Relaxed point defects in LaNb3O9 (C2/m)

Each is one defect in a periodic cell, named by the atoms that it adds and removes. Nearby atoms may have rearranged, and its site needn't be the most stable one. Unless it was free, the lattice is the bulk crystal's, which may come from another functional.

One O vacancy (La8Nb24O71), relaxed in HSE06:
103
Lattice="0 11.0314 0 -5.5757 -5.5157 7.9398 11.0558 0 7.8626" pbc="T T T"
O 1.518 9.661 1.716
O 1.506 4.147 1.841
Nb 0.004 5.504 1.837
O 1.519 1.312 1.904
Nb 0.039 -0.032 1.991
O 1.498 6.85 1.956
Nb 2.755 2.761 2.124
Nb 2.756 8.246 2.122
O -0.166 5.389 3.835
O 0.05 -0.185 3.892
O 2.88 2.802 3.958
O -2.62 2.942 3.957
O -2.561 8.283 3.963
O 2.856 8.402 3.951
O 5.545 10.884 3.972
Nb -0.021 5.447 5.614
Nb -0.034 -0.008 5.756
O 7.065 1.263 5.839
Nb 5.392 5.512 5.827
O 7.083 6.791 5.805
Nb -2.931 -2.742 5.903
Nb 5.363 -0.012 5.943
O -4.01 1.247 5.888
O 1.418 1.342 5.948
O -1.254 1.416 5.905
Nb -2.922 2.716 5.889
O -3.961 6.743 5.942
O 4.336 7.035 5.918
Nb 2.65 8.21 5.942
O -4.144 -1.406 6.005
O 4.318 1.523 5.955
Nb 2.683 2.735 5.959
O 1.411 6.776 5.963
O 1.292 -1.512 6.085
O 4.163 -1.369 6.146
O -4.091 4.12 6.132
O 1.283 4.076 6.132
O 4.186 4.151 6.122
O -1.384 -1.358 6.16
O 6.896 4.056 6.175
O 6.87 9.584 6.189
O -1.3 4.209 6.382
O -1.159 6.794 6.364
O -2.604 2.481 7.843
O 8.129 2.498 7.847
O 2.801 2.656 7.846
O 5.739 5.744 7.811
O 2.801 8.15 7.838
O 8.114 8.053 7.833
O -5.435 -5.415 7.896
O -2.696 -2.806 7.859
La 8.271 0.039 7.945
O -5.338 0.066 7.88
O -0.127 0.107 7.887
O 5.718 0.237 7.858
La -0.04 2.618 7.937
La -2.857 5.565 7.93
La 8.207 5.561 7.886
La -0.044 -2.65 7.956
La -2.754 -0.003 7.973
La 5.519 2.764 7.96
La 5.5 8.2 7.965
O -1.308 4.191 9.441
O -1.302 -4.224 9.526
O 1.308 4.145 9.537
O 6.929 4.142 9.55
O 9.658 4.157 9.488
O 9.665 9.679 9.549
O -1.366 -1.404 9.619
O 4.203 -1.429 9.61
O 6.93 -1.375 9.577
O 4.218 4.114 9.605
O 9.672 6.847 9.636
O 1.36 -1.418 9.65
O 9.687 1.32 9.741
O 1.299 6.895 9.667
O -1.355 1.382 9.792
O 1.353 1.445 9.805
O 4.182 1.433 9.805
O 4.197 6.916 9.803
O 6.921 6.89 9.824
Nb 2.788 -2.772 9.936
O 6.922 1.374 9.851
Nb 0.106 0.006 10.005
Nb 5.494 0.004 10.008
Nb 2.797 2.798 9.952
Nb 8.392 2.75 9.969
Nb 8.385 8.264 9.971
Nb 0.066 5.485 10.127
Nb 5.525 5.511 10.058
O 2.751 -2.646 11.816
O 2.756 2.979 11.822
O 0.004 -0.157 11.857
O 5.467 -0.151 11.851
O 5.535 5.345 11.878
Nb 2.661 -2.812 13.733
Nb 2.652 2.753 13.744
Nb 5.357 0.006 13.761
Nb 5.396 5.517 13.841
O 4.209 -4.07 13.864
O 4.196 1.442 13.9
O 4.013 -1.253 14.084
O 4.008 4.262 14.074

One interstitial Cu atom (CuLa6Nb18O54, charge +1), loosely relaxed in r2SCAN:
79
Lattice="-5.5969 0 7.9784 -8.3478 8.3061 0.0385 -8.3478 -8.3061 0.0385" pbc="T T T"
La -5.571 -2.709 0.028
O -2.821 -2.64 0.016
La -5.545 2.776 0.027
O -11.281 -5.338 0.079
La -11.245 -2.848 0.057
O -11.511 0.181 0.054
O -9.748 -1.392 1.623
O -9.623 1.241 1.599
O -4.117 1.367 1.672
O -12.592 4.203 1.718
O -15.169 -1.357 1.773
O -6.783 1.457 1.821
O -9.737 -7.004 1.91
O -9.785 -4.067 1.852
O -6.895 -4.109 1.855
O -12.483 -1.373 1.926
O -4.119 -1.354 1.86
O -15.177 1.269 1.89
O -9.886 3.944 1.87
O -12.536 -4.127 1.969
O -6.866 -1.41 1.998
Nb -8.341 2.683 1.96
O -6.936 4.126 1.999
O -9.739 6.901 1.972
Nb -10.984 -5.583 2.057
Nb -8.368 -2.715 2.052
Nb -16.648 -0.142 2.066
Nb -14.034 2.762 2.137
Nb -11.08 5.451 2.113
Nb -11.175 0.025 2.2
Nb -5.545 -0.006 2.176
O -12.34 1.538 2.159
Nb -13.96 -2.852 2.257
O -8.419 2.59 3.946
O -11.21 -5.494 3.984
O -8.429 -2.849 3.983
O -16.444 -0.122 4.017
O -10.814 0.006 4.041
O -5.474 0.126 4.043
O -11.155 5.526 4.004
O -14.024 -2.634 4.117
O -14.045 2.733 4.057
Nb -8.43 2.75 5.805
Nb -11.258 -5.511 5.873
Nb -8.347 -2.784 5.884
Nb -16.782 -0.014 5.858
O -17.977 1.472 5.918
Nb -11.329 5.514 5.922
O -12.495 -1.419 6.018
O -6.987 -1.383 6.027
Nb -11.245 -0.029 5.951
Nb -5.656 0.053 5.98
Nb -14.014 2.717 5.97
Nb -14.034 -2.791 6.064
O -12.41 1.482 6.122
O -12.582 4.138 6.055
O -9.811 4.105 6.061
O -12.44 -6.991 6.178
O -15.441 -4.091 6.168
O -12.496 -4.104 6.164
O -18.061 -1.412 6.162
O -9.717 -1.397 6.157
O -7.049 1.356 6.209
O -15.492 3.976 6.219
O -12.456 7.014 6.195
O -9.819 -4.126 6.334
O -15.248 1.272 6.403
O -9.715 1.371 6.359
O -15.342 -1.377 6.499
O -19.313 -2.869 8.004
O -13.714 -2.764 8.015
O -11.055 -0.166 7.969
Cu -14.751 -0.059 8.015
La -8.395 -0.094 7.99
La -19.548 -0.022 8.017
O -5.631 -0.032 7.978
O -19.271 2.487 8.037
La -16.824 2.716 8.007
O -13.756 2.858 7.998

One interstitial Cu atom (CuLa6Nb18O54, charge +3, atomic moments summing to 1.8 μB), loosely relaxed in r2SCAN:
79
Lattice="-5.5969 0 7.9784 -8.3478 8.3061 0.0385 -8.3478 -8.3061 0.0385" pbc="T T T"
La -5.588 -2.697 0.03
O -2.953 -2.545 0.034
La -2.813 -0.002 0.049
Cu -8.335 0.957 0.039
O -2.917 2.713 0.03
O -8.325 2.924 0.043
La -11.162 -2.706 0.074
O -8.274 -2.721 0.05
O -11.475 -0.077 0.064
La -5.526 2.879 0.05
O -9.6 1.281 1.521
O -7.046 1.307 1.502
O -12.578 4.219 1.731
O -12.506 -4.105 1.825
O -9.791 -4.103 1.804
O -6.899 -4.139 1.805
O -4.289 1.479 1.815
O -9.861 -7.047 1.936
O -15.274 -1.417 1.858
O -9.805 -1.429 1.868
O -6.879 -1.434 1.938
O -15.137 1.221 1.91
O -9.859 3.989 1.91
O -9.733 6.903 1.942
Nb -8.331 -2.684 2.048
O -12.535 -1.33 2.048
O -12.305 1.571 1.999
O -6.846 4.01 1.955
Nb -11.017 -5.485 2.143
O -4.143 -1.303 2.093
Nb -16.703 -0.033 2.103
Nb -11.122 0.057 2.134
Nb -14.008 2.763 2.057
Nb -11.118 5.54 2.099
Nb -13.921 -2.73 2.239
Nb -5.552 0.05 2.19
Nb -8.345 2.86 2.205
O -11.143 -5.448 4.035
O -8.375 -2.929 3.975
O -16.495 0.078 4.03
O -11.099 0.186 4.041
O -5.732 0.235 4.037
O -8.401 2.622 4.042
O -13.944 2.67 4.024
O -11.147 5.393 4.01
O -13.974 -2.825 4.101
Nb -8.441 -2.747 5.842
Nb -11.3 -5.54 5.94
Nb -16.748 0.041 5.894
Nb -11.198 0.059 5.942
Nb -13.982 2.879 5.864
Nb -11.205 5.545 5.887
Nb -13.968 -2.682 6.047
O -18.127 -1.33 6.033
O -9.729 -1.318 5.966
Nb -5.668 -0.054 5.987
Nb -8.295 2.8 6.011
O -12.411 -7.075 6.101
O -6.981 -1.454 6.11
O -12.469 -1.439 6.105
O -17.92 1.538 6.057
O -12.452 4.01 6.125
O -12.526 6.915 6.134
O -15.37 -4.125 6.23
O -7.165 1.229 6.193
O -9.909 1.484 6.25
O -15.466 4.005 6.161
O -9.733 4.194 6.229
O -12.498 -4.128 6.26
O -9.808 -4.096 6.342
O -15.403 -1.43 6.283
O -15.212 1.294 6.55
O -12.66 1.306 6.536
O -13.932 -8.26 8.011
O -19.313 -2.674 8.025
O -10.891 -0.258 8
La -19.592 -0.071 8.02
O -19.311 2.508 8.03
La -16.793 2.778 8.011

One interstitial Cu atom (CuLa6Nb18O54, charge +2, atomic moments summing to 1 μB), loosely relaxed in r2SCAN:
79
Lattice="-5.5969 0 7.9784 -8.3478 8.3061 0.0385 -8.3478 -8.3061 0.0385" pbc="T T T"
La -5.574 -2.71 0.027
O -2.786 -2.68 0.014
La -5.538 2.775 0.03
O -8.384 8.268 0.041
O -11.247 -5.356 0.076
La -11.25 -2.839 0.052
O -11.565 0.146 0.056
O -13.672 2.488 0.07
O -9.683 -1.322 1.501
O -9.612 1.223 1.506
O -4.114 1.362 1.685
O -12.611 4.209 1.735
O -15.158 -1.353 1.792
O -4.132 -1.364 1.821
O -6.805 1.452 1.812
O -9.712 -6.977 1.918
O -12.576 -4.159 1.943
O -6.919 -4.121 1.898
O -9.852 -3.985 1.889
O -15.177 1.268 1.874
O -9.916 3.918 1.897
Nb -10.982 -5.588 2.043
O -12.431 -1.408 1.989
O -6.873 -1.411 1.954
Nb -8.326 2.743 1.954
O -6.943 4.138 2.015
O -9.757 6.916 1.993
Nb -8.35 -2.746 2.068
Nb -16.651 -0.153 2.064
Nb -14.031 2.739 2.134
Nb -11.101 5.454 2.121
Nb -11.165 0.03 2.221
Nb -5.564 -0.001 2.169
O -12.325 1.538 2.184
Nb -13.935 -2.835 2.277
O -8.45 2.574 3.934
O -11.201 -5.505 3.978
O -8.447 -2.781 3.98
O -16.396 -0.082 4.021
O -10.769 -0.014 4.045
O -5.491 0.103 4.035
O -11.16 5.519 4.007
O -14.036 -2.617 4.129
O -14.068 2.666 4.067
Nb -16.777 -0.017 5.848
Nb -8.445 2.746 5.79
Nb -11.23 -5.522 5.852
Nb -8.351 -2.761 5.898
O -17.924 1.502 5.915
Nb -11.33 5.519 5.925
O -12.494 -1.429 6.031
O -6.989 -1.376 6.039
Nb -11.264 -0.024 5.957
Nb -5.654 0.071 5.973
Nb -14.015 2.745 5.963
O -12.511 -4.131 6.121
O -15.485 -4.045 6.139
Nb -14.009 -2.838 6.077
O -18.041 -1.421 6.091
O -12.421 1.472 6.124
O -12.586 4.12 6.051
O -9.831 4.088 6.092
O -12.412 -7.01 6.17
O -9.722 -1.409 6.188
O -7.027 1.384 6.197
O -15.529 3.929 6.168
O -12.467 7.004 6.182
O -9.836 -4.117 6.329
O -9.706 1.365 6.345
O -15.192 1.222 6.543
O -15.304 -1.336 6.582
O -19.307 -2.805 8
O -13.699 -2.827 8.009
Cu -14.824 -0.058 8.019
O -11.052 -0.135 7.959
La -8.389 -0.084 7.99
La -19.563 -0.038 8.013
La -16.828 2.718 8.012
O -13.744 2.901 8.002

One interstitial F atom (FLa6Nb18O54, charge -1), loosely relaxed in r2SCAN:
79
Lattice="-5.5969 0 7.9784 -8.3478 8.3061 0.0385 -8.3478 -8.3061 0.0385" pbc="T T T"
O -8.361 -2.786 0.048
O -2.903 2.649 0.037
O -8.252 2.806 0.044
La -5.503 2.776 0.026
O -16.637 -0.059 0.083
La -13.846 -0.002 0.076
O -11.264 0.162 0.077
La -11.178 2.806 0.054
O -12.537 -4.25 1.737
O -12.514 -1.322 1.714
O -6.844 -4.092 1.836
O -6.871 -1.429 1.843
O -4.129 1.308 1.826
O -9.784 4.146 1.816
O -9.8 6.941 1.838
O -9.704 -7.026 1.922
O -9.802 -4.106 1.913
O -15.11 -1.388 1.912
O -9.787 -1.434 1.875
O -4.173 -1.401 1.889
O -15.218 1.293 1.882
O -12.494 1.435 1.903
O -9.722 1.503 1.921
O -6.85 1.488 1.857
O -12.504 4.149 1.941
O -6.782 4.18 1.901
Nb -8.294 -2.787 1.982
Nb -16.594 -0.235 2.031
Nb -8.239 3.006 1.995
Nb -10.938 -5.642 2.075
Nb -10.922 0.087 2.061
Nb -5.642 0.06 2.111
Nb -13.979 2.696 2.164
Nb -11.157 5.535 2.214
Nb -13.62 -2.776 2.403
F -12.133 -2.785 3.736
O -11.27 -5.619 3.998
O -8.284 -2.765 3.97
O -16.628 -0.065 4.02
O -11.235 0.037 3.99
O -5.604 -0.003 4.031
O -8.284 2.796 3.971
O -14.547 -2.749 4.123
O -13.972 2.769 4.077
O -10.979 5.551 4.083
Nb -8.339 -2.758 5.847
Nb -8.321 2.79 5.842
Nb -11.261 -5.505 5.881
Nb -13.979 -2.719 5.938
Nb -16.71 0.01 5.885
Nb -11.23 0.017 5.873
Nb -5.618 0.035 5.954
Nb -13.98 2.755 6.004
Nb -11.254 5.538 6.041
O -9.777 -4.167 6.103
O -9.781 -1.394 6.117
O -12.461 4.066 6.117
O -12.475 6.984 6.149
O -12.502 -6.972 6.224
O -12.547 -4.101 6.171
O -12.526 -1.435 6.174
O -7.045 -1.345 6.185
O -7.062 1.302 6.183
O -18.13 1.37 6.158
O -15.393 1.437 6.207
O -12.501 1.422 6.194
O -9.769 1.37 6.153
O -15.405 4.096 6.248
O -9.732 4.109 6.218
O -15.392 -4.134 6.304
O -18.071 -1.379 6.309
O -15.413 -1.416 6.344
O -19.349 -2.815 8.034
La -16.711 -2.786 8.014
La -11.123 -2.755 7.99
O -8.621 -2.77 7.982
O -10.978 -0.055 7.991
La -8.424 -0.047 7.989
O -19.306 2.799 8.027

One interstitial F atom (FLa6Nb18O54, charge +1), loosely relaxed in r2SCAN:
79
Lattice="-5.5969 0 7.9784 -8.3478 8.3061 0.0385 -8.3478 -8.3061 0.0385" pbc="T T T"
O -8.366 -2.741 0.038
O -2.987 -2.69 0.022
La -2.81 -0.079 0.016
O -2.962 2.796 0.029
O -13.68 -2.741 0.076
La -11.128 -2.685 0.06
O -11.263 -0.027 0.054
La -5.522 2.759 0.06
O -8.311 8.247 0.05
O -9.693 4.103 1.683
O -6.97 4.112 1.681
O -9.783 -6.984 1.799
O -6.863 -4.035 1.787
O -12.584 1.331 1.847
O -4.138 1.349 1.792
O -12.458 4.075 1.801
O -12.573 -4.242 1.919
O -9.827 -4.056 1.876
O -12.513 -1.432 1.93
O -9.801 -1.395 1.875
O -6.906 -1.361 1.861
O -4.203 -1.421 1.874
O -15.218 -1.341 1.927
O -9.846 6.971 1.882
Nb -8.326 -2.649 1.992
O -15.282 1.341 1.971
O -6.838 1.5 1.989
Nb -14.053 2.774 2.033
Nb -10.969 -5.541 2.137
Nb -16.689 -0.097 2.077
O -9.851 1.53 2.054
Nb -11.026 5.416 2.052
Nb -13.922 -2.827 2.153
Nb -5.504 -0.002 2.196
Nb -11.097 0.059 2.162
Nb -8.277 2.745 2.254
O -11.099 -5.594 4.038
O -8.311 -2.891 3.964
O -16.826 -0.052 4.01
O -11.144 -0.108 4.041
O -13.896 3.028 3.979
O -11.181 5.411 3.993
O -14.029 -2.869 4.062
O -5.554 0.002 4.067
O -8.324 2.912 4.086
Nb -8.422 -2.814 5.826
Nb -13.961 2.904 5.81
Nb -11.329 -5.566 5.933
Nb -16.69 0.069 5.882
Nb -11.227 0.099 5.947
Nb -11.134 5.466 5.885
Nb -13.95 -2.665 5.98
Nb -5.592 -0.166 6.006
O -15.438 1.515 5.976
O -12.481 1.518 6.006
Nb -8.2 2.749 6.047
O -9.79 -1.452 6.131
O -7.077 -1.378 6.146
O -12.503 -7.022 6.194
O -9.738 -4.235 6.215
O -12.498 -4.082 6.173
O -18.122 -1.431 6.184
O -15.411 -1.402 6.175
O -12.498 -1.423 6.173
O -9.717 1.327 6.176
O -7.017 1.297 6.208
O -9.825 4.065 6.182
O -12.479 6.904 6.184
O -15.405 -4.062 6.267
O -18.158 1.334 6.285
O -15.365 4.116 6.382
O -12.554 4.112 6.382
La -11.134 -2.718 7.983
La -19.473 -0.089 8.031
O -11.035 -0.004 7.98
F -13.979 0.856 7.987
O -13.987 2.309 7.997
La -16.768 2.73 7.998
O -19.403 2.763 8.032

One interstitial F atom (FLa6Nb18O54, atomic moments summing to 0.8 μB), loosely relaxed in r2SCAN:
79
Lattice="-5.5969 0 7.9784 -8.3478 8.3061 0.0385 -8.3478 -8.3061 0.0385" pbc="T T T"
O -5.383 0.025 0.032
La -2.78 0.026 0.018
O -2.892 2.652 0.041
La -5.474 2.759 0.035
O -13.661 -2.719 0.07
La -13.803 -0.012 0.064
O -11.289 0.042 0.082
O -12.528 -4.19 1.812
O -9.782 -4.072 1.845
O -6.915 -4.124 1.769
O -6.904 -1.454 1.805
O -15.153 -1.381 1.777
O -9.706 -1.441 1.801
O -4.18 -1.402 1.838
O -9.825 4.133 1.828
O -6.801 4.156 1.759
O -12.511 -1.333 1.884
O -15.203 1.291 1.856
O -4.14 1.348 1.873
O -12.466 1.429 1.929
O -9.733 1.483 1.905
O -6.874 1.478 1.896
O -12.551 4.182 1.888
O -9.825 6.957 1.896
O -9.727 -6.993 1.994
Nb -16.608 -0.189 1.988
Nb -8.273 2.991 1.978
Nb -10.964 -5.607 2.098
Nb -10.897 0.032 2.051
Nb -5.657 0.051 2.075
Nb -8.277 -2.828 2.187
Nb -13.94 2.686 2.158
Nb -11.165 5.55 2.244
Nb -13.733 -2.757 2.354
O -11.238 -5.522 4.021
F -12.44 -2.821 4.038
O -8.325 -2.79 4.038
O -14.786 -2.724 4.014
O -16.554 -0.056 3.987
O -5.576 -0.061 4.009
O -11.146 -0.038 3.988
O -8.299 2.874 3.955
O -13.984 2.812 4.067
O -11.084 5.51 4.105
Nb -13.884 -2.717 5.714
Nb -16.683 -0.047 5.834
Nb -8.29 2.848 5.825
Nb -11.196 -5.484 5.912
Nb -11.129 -0.016 5.858
Nb -5.581 0.102 5.911
Nb -8.226 -2.772 6.023
Nb -13.933 2.651 5.993
O -18.101 1.349 6.149
O -7.063 1.322 6.101
O -9.747 1.371 6.134
Nb -11.288 5.538 6.072
O -12.47 -6.987 6.223
O -9.78 -4.163 6.151
O -18.049 -1.403 6.192
O -12.537 -1.401 6.209
O -9.786 -1.413 6.178
O -7.028 -1.323 6.162
O -15.398 1.418 6.224
O -12.474 1.411 6.158
O -15.388 4.065 6.238
O -12.483 4.073 6.22
O -12.494 6.991 6.229
O -15.339 -4.105 6.258
O -12.568 -4.139 6.255
O -15.325 -1.419 6.291
O -9.741 4.107 6.251
O -13.936 -2.776 7.937
La -16.648 -2.764 7.98
La -11.166 -2.753 7.995
O -8.554 -2.779 7.983
O -5.692 0.014 7.975
O -19.286 2.738 8.034
La -16.742 2.764 8.024
O -13.918 2.75 8.015

One interstitial Na atom (La6NaNb18O54, charge +1), loosely relaxed in r2SCAN:
79
Lattice="-5.5969 0 7.9784 -8.3478 8.3061 0.0385 -8.3478 -8.3061 0.0385" pbc="T T T"
O -8.26 -2.789 0.038
La -5.548 -2.741 0.038
O -2.971 -2.529 0.048
Na -8.386 -0.051 0.038
La -2.817 -0.045 0.031
O -8.295 2.808 0.049
La -5.546 2.832 0.036
O -2.968 2.935 0.028
O -13.724 -2.901 0.068
O -16.687 -0.01 0.086
O -11.391 0.15 0.061
La -11.203 2.671 0.057
O -9.783 -1.432 1.739
O -6.868 1.413 1.714
O -4.186 1.379 1.741
O -12.521 4.141 1.718
O -6.81 -4.067 1.828
O -12.511 -1.39 1.839
O -15.199 -1.302 1.824
O -9.709 1.323 1.774
O -9.818 4.019 1.849
O -9.821 -6.995 1.859
O -9.8 -4.098 1.886
O -6.975 -1.339 1.876
O -15.235 1.366 1.943
O -6.933 4.104 1.941
O -9.763 6.957 1.942
O -12.544 -4.154 2.007
Nb -8.31 -2.81 1.996
O -4.205 -1.397 2.027
Nb -11.076 -5.523 2.147
Nb -16.668 0.035 2.083
O -12.454 1.432 2.054
Nb -8.32 2.661 2.068
Nb -10.993 5.494 2.058
Nb -14.008 -2.801 2.154
Nb -11.102 -0.06 2.154
Nb -5.538 -0.041 2.206
Nb -13.905 2.762 2.228
O -11.121 -5.528 4.041
O -8.352 -2.88 3.962
O -16.586 -0.095 4.024
O -11.062 0.009 4.043
O -8.349 2.642 3.997
O -11.207 5.496 3.989
O -13.963 -2.675 4.072
O -5.645 0.124 4.067
O -13.953 2.822 4.104
Nb -8.447 -2.783 5.823
Nb -16.72 0.004 5.9
Nb -8.354 2.718 5.903
Nb -11.216 5.507 5.867
Nb -11.294 -5.573 5.967
Nb -14.009 -2.799 5.974
O -9.761 -1.394 6.02
Nb -5.652 -0.094 6.011
Nb -11.277 0.011 5.958
O -18.04 1.42 6.025
O -12.507 -6.997 6.138
O -7.02 -1.428 6.116
Nb -14.02 2.837 6.065
O -9.75 4.156 6.059
O -15.382 -4.138 6.169
O -12.465 -4.066 6.187
O -12.562 -1.383 6.183
O -12.485 4.09 6.152
O -12.455 6.98 6.202
O -9.786 -4.141 6.339
O -18.099 -1.399 6.253
O -15.295 1.326 6.285
O -7.099 1.279 6.251
O -12.502 1.425 6.28
O -9.79 1.396 6.31
O -15.483 4.052 6.282
O -15.388 -1.439 6.379
La -16.788 -2.84 8.022
O -10.956 -0.226 7.987
La -19.507 -0.008 8.037
O -19.315 2.512 8.02

One interstitial Al atom (AlLa6Nb18O54, charge +3), loosely relaxed in r2SCAN:
79
Lattice="-5.5969 0 7.9784 -8.3478 8.3061 0.0385 -8.3478 -8.3061 0.0385" pbc="T T T"
O -2.975 -2.476 0.043
O -11.203 -5.442 0.089
O -8.452 -2.932 0.05
O -11.45 0.19 0.07
O -13.684 2.471 0.091
Al -8.324 0 1.421
O -9.574 1.249 1.648
O -7.047 1.238 1.617
O -7.083 -1.258 1.693
O -9.591 -1.226 1.718
O -12.532 4.18 1.709
O -6.798 -4.042 1.801
O -15.195 -1.387 1.826
O -4.217 1.426 1.804
O -9.886 4.023 1.821
O -9.729 -6.963 1.915
O -12.519 -4.122 1.853
O -12.426 -1.394 1.861
O -15.187 1.275 1.945
Nb -8.33 2.953 1.934
O -9.835 6.998 1.911
Nb -10.982 -5.576 2.033
O -9.899 -3.957 2.026
Nb -8.313 -2.916 2.049
O -4.323 -1.476 2.127
Nb -16.648 -0.158 2.116
Nb -13.968 2.702 2.091
O -6.786 4.029 2.08
Nb -11.138 5.507 2.118
Nb -13.844 -2.797 2.243
Nb -11.181 0.034 2.198
Nb -5.468 0.03 2.203
O -12.309 1.567 2.165
O -8.46 2.546 3.886
O -11.275 -5.457 3.973
O -8.23 -2.791 3.96
O -16.568 -0.086 4.034
O -5.754 0.168 4.022
O -14.016 2.827 4.036
O -10.972 5.492 4.005
O -13.83 -2.629 4.101
O -11.037 -0.04 4.063
Nb -8.433 2.731 5.731
Nb -11.147 -5.556 5.821
Nb -8.341 -2.703 5.866
Nb -16.632 -0.052 5.934
Nb -14.019 2.81 5.921
Nb -11.27 5.556 5.902
O -15.424 -4.138 6.008
Nb -13.953 -2.904 6.046
O -9.78 -1.434 5.989
Nb -11.311 -0.01 6.004
Nb -5.624 0.099 6.007
O -18.037 1.437 5.993
O -12.461 -6.961 6.125
O -7.024 -1.33 6.118
O -12.462 4.079 6.054
O -12.485 7.01 6.064
O -7.095 1.355 6.199
O -9.744 4.136 6.168
O -9.753 -4.151 6.326
O -12.427 -4.089 6.258
O -15.381 -1.454 6.333
O -18.087 -1.375 6.253
O -12.564 -1.4 6.288
O -15.294 1.376 6.319
O -12.502 1.445 6.257
O -9.789 1.408 6.286
O -15.436 4.071 6.281
La -16.75 -2.831 7.95
La -19.539 -0.047 7.94
La -8.336 -0.003 7.917
La -11.144 2.867 7.936
O -19.379 -2.819 8.006
La -11.1 -2.724 7.956
O -10.847 -0.209 7.986
O -22.271 0.008 8.043
La -16.778 2.686 7.956
O -13.782 2.957 8.015

One interstitial Ag atom (AgLa6Nb18O54, charge +1), loosely relaxed in r2SCAN:
79
Lattice="-5.5969 0 7.9784 -8.3478 8.3061 0.0385 -8.3478 -8.3061 0.0385" pbc="T T T"
La -5.529 -2.716 0.031
O -2.989 -2.528 0.028
La -2.82 -0.03 0.013
O -8.361 2.812 0.042
La -5.533 2.836 0.028
O -2.968 2.928 0.027
O -11.356 0.211 0.077
O -6.887 1.442 1.716
O -12.524 4.148 1.729
O -9.829 -7.014 1.847
O -6.825 -4.07 1.791
O -9.794 -1.461 1.794
O -12.504 -1.393 1.767
O -6.991 -1.353 1.831
O -15.188 -1.313 1.817
O -4.194 1.383 1.756
O -9.796 -4.106 1.909
O -9.727 1.382 1.862
O -9.85 4.053 1.857
O -6.902 4.15 1.924
O -9.786 6.965 1.901
O -12.541 -4.158 1.997
Nb -8.278 -2.853 2.047
O -4.238 -1.412 2.027
Nb -16.633 -0.001 2.042
O -15.271 1.388 1.952
Nb -8.29 2.836 2.029
Nb -11.042 -5.556 2.13
Nb -10.997 -0.017 2.104
O -12.507 1.399 2.054
Nb -11.045 5.554 2.117
Nb -13.881 -2.74 2.211
Nb -5.585 0.001 2.159
Nb -13.872 2.74 2.194
O -11.131 -5.521 4.031
O -8.323 -2.852 3.98
O -16.648 -0.121 4.003
O -11.18 -0.002 4.015
O -5.665 0.107 4.035
O -8.349 2.645 3.967
O -11.132 5.522 4.025
O -13.928 -2.647 4.088
O -13.952 2.865 4.08
Nb -8.398 2.746 5.847
Nb -11.268 -5.548 5.946
Nb -8.406 -2.763 5.87
Nb -16.745 -0.013 5.865
Nb -11.269 0.006 5.912
Nb -11.271 5.532 5.935
Nb -14.008 -2.805 6.031
O -9.778 -1.387 5.991
Nb -5.668 -0.009 5.979
O -18.052 1.416 6.032
Nb -14.019 2.799 6.011
O -12.509 -6.966 6.123
O -15.387 -4.14 6.118
O -7.018 -1.385 6.126
O -12.502 4.099 6.146
O -9.747 4.156 6.051
O -12.441 -4.043 6.194
O -12.559 -1.374 6.211
O -15.311 1.344 6.209
O -7.096 1.311 6.243
O -12.462 7.014 6.185
O -9.768 -4.143 6.319
O -18.1 -1.38 6.305
O -15.405 -1.428 6.336
O -9.788 1.389 6.268
O -12.488 1.457 6.268
O -15.459 4.067 6.26
O -19.323 -2.932 8.018
La -16.759 -2.849 8.019
O -13.947 -2.822 8.013
O -10.931 -0.204 7.985
O -22.266 0.007 8.049
La -19.488 0.023 8.031
Ag -13.94 -0.004 8.015
O -19.314 2.528 8.017
La -16.764 2.721 8.022

One interstitial Ag atom (AgLa6Nb18O54, charge +3), loosely relaxed in r2SCAN:
79
Lattice="-5.5969 0 7.9784 -8.3478 8.3061 0.0385 -8.3478 -8.3061 0.0385" pbc="T T T"
La -5.504 -2.689 0.025
La -2.716 0.028 0.017
La -5.486 2.746 0.032
O -8.699 -2.123 0.084
O -10.68 -0.008 0.065
Ag -8.605 -0.014 0.063
O -8.708 2.108 0.056
O -12.539 -1.34 1.619
O -12.531 1.344 1.649
O -9.683 -4.077 1.702
O -6.875 -4.006 1.744
O -6.931 1.359 1.719
O -12.44 4.096 1.711
O -9.692 4.06 1.692
O -9.819 -6.948 1.765
O -12.441 -4.122 1.834
O -6.948 -1.35 1.776
O -6.903 4.005 1.774
O -9.783 6.969 1.768
Nb -14.067 -2.805 2.037
O -4.204 -1.445 2.034
O -15.268 -1.342 2.018
Nb -16.674 0.118 2.04
O -4.175 1.429 1.955
O -15.217 1.344 2.116
Nb -13.966 2.89 2.082
Nb -10.919 5.499 2.067
Nb -10.998 -5.415 2.174
Nb -8.357 -2.631 2.179
Nb -5.457 0 2.179
Nb -8.343 2.621 2.188
Nb -11.24 -0.007 2.342
O -9.864 1.402 2.331
O -9.876 -1.435 2.37
O -17.177 -0.045 3.933
O -8.149 -2.93 4.046
O -13.745 -2.802 3.988
O -5.774 0.041 4.028
O -13.759 2.857 4.011
O -8.169 2.864 4.044
O -11.033 5.426 3.991
O -10.932 -5.421 4.057
O -11.767 0.018 4.114
Nb -16.828 -0.012 5.733
Nb -13.931 -2.612 5.838
O -15.496 -1.462 5.808
O -15.446 1.403 5.764
O -9.826 -1.464 5.892
Nb -5.607 -0.105 5.926
Nb -11.05 0.007 5.924
Nb -13.938 2.624 5.885
Nb -11.224 5.431 5.892
O -12.509 -6.96 5.984
Nb -11.327 -5.497 5.981
Nb -8.26 -2.905 5.968
O -9.777 1.421 5.981
Nb -8.147 2.841 5.998
O -12.473 6.951 6.069
O -7.064 -1.338 6.2
O -7.025 1.314 6.229
O -12.482 4.035 6.245
O -9.669 4.226 6.199
O -9.689 -4.212 6.329
O -12.475 -3.993 6.26
O -15.235 -4.072 6.376
O -18.153 -1.339 6.435
O -12.582 -1.336 6.368
O -18.127 1.327 6.412
O -12.522 1.405 6.369
O -15.28 4.061 6.408
La -16.736 -2.672 8.022
O -8.623 -2.518 7.979
O -10.815 -0.062 7.978
O -22.125 0.033 8.046
La -19.592 0.014 8.015
La -16.723 2.623 8.029
O -19.557 2.693 8.027
O -8.604 2.663 7.961
O -11.116 5.452 8
